Relaxed crystal structures

Pa2PbC (P63/mmc), relaxed in r2SCAN:
{"group": "P6_3/mmc", "cell": {"a": 3.385, "c": 17.381}, "sites": [["Pa", "4f", "1/3", "2/3", 0.586], ["Pb", "2c", "1/3", "2/3", 0.25], ["C", "2a", 0, 0, 0]]}
